Relaxed surfaces of MnPdGe (Ima2)

Miller indices refer to the conventional cell with roughly a = 7.2 Å, b = 11.5 Å, c = 6.6 Å. A slab's termination, or an adsorbate's site, needn't be the most stable one. Unless it was free, the lattice is the bulk crystal's, which may come from another functional.

A (101) slab (12 Ge, 12 Mn and 12 Pd atoms, net moment 44.5 μB), relaxed in RPBE with the first 18 atoms held:
36
Lattice="7.6627 0 0 -1.4236 7.5293 0 0 0 22.8339" pbc="T T F"
Ge 5.383 6.2 9.584
Pd 0.619 0.747 9.681
Pd 2.884 5.934 10.01
Mn 2.351 2.975 10.066
Pd 5.146 3.756 10.239
Mn 0.046 5.5 10.55
Mn 5.513 0.976 10.555
Ge 2.852 0.326 10.776
Ge -0.229 2.839 10.806
Ge 3.498 4.517 12.028
Pd 5.264 6.352 12.125
Mn 0.892 0.939 12.51
Pd 3.701 2.012 12.454
Pd 1.141 3.83 12.683
Mn 6.004 3.675 12.999
Mn 2.378 6.672 12.994
Ge 5.859 0.939 13.22
Ge -0.185 5.908 13.25
Ge 0.483 0.734 6.891
Pd 2.079 2.535 7.47
Mn 4.066 4.775 7.725
Pd -0.797 5.888 7.677
Pd 5.889 0.193 7.865
Ge 4.527 2.284 8.047
Ge 1.456 4.893 8.028
Mn 2.999 0.027 8.13
Mn 7.068 3.035 8.192
Pd 3.841 4.593 14.643
Pd -0.237 2.166 14.811
Pd 2.08 0.148 14.885
Ge 2.231 2.627 14.884
Mn 5.526 6.81 14.991
Mn 4.621 1.774 15.28
Mn 1.034 4.887 15.345
Ge 6.187 4.254 15.606
Ge 2.917 6.754 15.679

A (101) slab (12 Ge, 12 Mn and 12 Pd atoms, net moment 45.1 μB), relaxed in RPBE with the first 18 atoms held:
36
Lattice="7.6627 0 0 -1.4236 7.5293 0 0 0 22.8339" pbc="T T F"
Ge 0.483 0.734 5.641
Pd 2.079 2.535 6.22
Pd -0.797 5.888 6.427
Mn 4.066 4.775 6.475
Pd 5.889 0.193 6.615
Ge 4.527 2.284 6.797
Ge 1.456 4.893 6.778
Mn 2.999 0.027 6.88
Mn 7.068 3.035 6.942
Ge 5.383 6.2 8.334
Pd 0.619 0.747 8.431
Mn 2.351 2.975 8.816
Pd 2.884 5.934 8.76
Pd 5.146 3.756 8.989
Mn 5.513 0.976 9.305
Mn 0.046 5.5 9.3
Ge 2.852 0.326 9.526
Ge -0.229 2.839 9.556
Ge 3.614 4.501 10.885
Pd 5.357 6.438 10.898
Mn 0.923 1.088 11.248
Pd 3.642 1.991 11.299
Pd 1.216 3.886 11.389
Mn 2.515 6.674 11.621
Mn 6.052 3.726 11.693
Ge 5.933 1.036 11.991
Ge -0.058 6.025 11.984
Pd 2.304 0.37 13.512
Pd -0.073 2.314 13.528
Pd 4.053 4.871 13.492
Ge 2.392 2.878 13.656
Mn 5.837 7.011 13.766
Mn 4.808 2.161 14.039
Mn 1.251 5.139 14.044
Ge 6.427 4.447 14.314
Ge 3.195 7.129 14.271

A (101) slab with O added as an adsorbate (12 Ge, 12 Mn, 1 O and 12 Pd atoms, net moment 44.5 μB), relaxed in RPBE with the first 18 atoms held:
37
Lattice="7.6627 0 0 -1.4236 7.5293 0 0 0 22.8339" pbc="T T F"
Ge 2.917 6.754 5.905
Ge 6.187 4.254 5.978
Mn 1.034 4.887 6.239
Mn 4.621 1.774 6.304
Mn 5.526 6.81 6.593
Pd 2.08 0.148 6.698
Ge 2.231 2.627 6.7
Pd -0.237 2.166 6.772
Pd 3.841 4.593 6.941
Ge -0.185 5.908 8.334
Ge 5.859 0.939 8.364
Mn 6.004 3.675 8.584
Mn 2.378 6.672 8.59
Pd 1.141 3.83 8.901
Mn 0.892 0.939 9.074
Pd 3.701 2.012 9.13
Pd 5.264 6.352 9.459
Ge 3.498 4.517 9.556
Ge 2.84 0.328 10.835
Ge -0.273 2.808 10.767
Mn 5.496 0.923 11.039
Mn 0.084 5.425 11.07
Pd 5.037 3.578 11.383
Mn 2.267 3.026 11.51
Pd 2.82 5.883 11.644
Ge 5.361 6.112 11.939
Pd 0.612 0.769 11.969
Ge 4.412 2.104 13.51
Mn 6.974 3.105 13.472
Mn 1.477 7.447 13.536
Ge 1.427 4.848 13.606
Pd 5.828 0.068 13.673
Mn 4.05 4.703 13.876
Pd -0.793 5.937 13.865
Pd 1.998 2.463 14.077
O 5.345 3.432 14.624
Ge 0.352 0.735 14.734

A (101) slab (12 Ge, 12 Mn and 12 Pd atoms, net moment 44.7 μB), relaxed in RPBE with the first 18 atoms held:
36
Lattice="7.6627 0 0 -1.4236 7.5293 0 0 0 22.8339" pbc="T T F"
Ge 2.917 6.754 5.905
Ge 6.187 4.254 5.978
Mn 1.034 4.887 6.239
Mn 4.621 1.774 6.304
Mn 5.526 6.81 6.593
Pd 2.08 0.148 6.698
Ge 2.231 2.627 6.7
Pd -0.237 2.166 6.772
Pd 3.841 4.593 6.941
Ge -0.185 5.908 8.334
Ge 5.859 0.939 8.364
Mn 6.004 3.675 8.584
Mn 2.378 6.672 8.59
Pd 1.141 3.83 8.901
Mn 0.892 0.939 9.074
Pd 3.701 2.012 9.13
Pd 5.264 6.352 9.459
Ge 3.498 4.517 9.556
Ge -0.276 2.775 10.727
Ge 2.816 0.308 10.797
Mn 5.421 0.934 11.093
Mn 0.053 5.404 11.095
Pd 5.077 3.64 11.373
Mn 2.286 2.988 11.529
Pd 2.771 5.861 11.618
Pd 0.607 0.735 11.958
Ge 5.305 6.156 11.967
Mn 7.025 2.986 13.368
Mn 1.524 7.501 13.47
Ge 4.482 2.221 13.584
Ge 1.402 4.838 13.626
Pd 5.841 0.123 13.734
Mn 4.025 4.713 13.849
Pd -0.867 5.827 13.874
Pd 2.027 2.47 14.122
Ge 0.43 0.664 14.708
